Relaxed structures from a DFT study of gaseous BMe3(NH3); name: amminetrimethylboron

They can include metastable forms and fragments. An ion may have rearranged or come apart. Learned potentials proposed many of the starting structures.

The neutral form of BMe3(NH3) (1 B, 3 C, 12 H and 1 N atoms, singlet), relaxed in ωB97X-D3(BJ):
17
pbc="F F F"
B -0.003 -0.093 0.067
C 1.099 -1.088 -0.585
H 1.151 -2.024 -0.004
H 0.864 -1.384 -1.625
H 2.124 -0.67 -0.586
C -1.53 -0.625 -0.05
H -2.28 0.104 0.31
H -1.661 -1.53 0.568
H -1.818 -0.912 -1.08
C 0.395 0.465 1.537
H 1.405 0.915 1.579
H -0.316 1.217 1.929
H 0.398 -0.363 2.265
N 0.037 1.281 -0.925
H -0.201 1.035 -1.882
H 0.965 1.696 -0.92
H -0.628 1.976 -0.596

The cation of BMe3(NH3) (1 B, 3 C, 12 H and 1 N atoms, charge +1, doublet), relaxed in ωB97X-D3(BJ):
17
pbc="F F F"
B 0.206 -0.126 -0.122
C 1.412 -0.042 0.881
H 1.88 0.953 0.888
H 1.189 -0.329 1.921
H 2.187 -0.743 0.513
C -1.099 1.234 0.75
H -1.972 1.124 0.099
H -1.161 0.828 1.765
H -0.513 2.149 0.627
C 0.201 0.396 -1.603
H 0.876 -0.268 -2.181
H 0.622 1.408 -1.69
H -0.775 0.38 -2.112
N -0.634 -1.49 0.047
H -1.526 -1.48 -0.449
H -0.085 -2.255 -0.356
H -0.808 -1.74 1.021
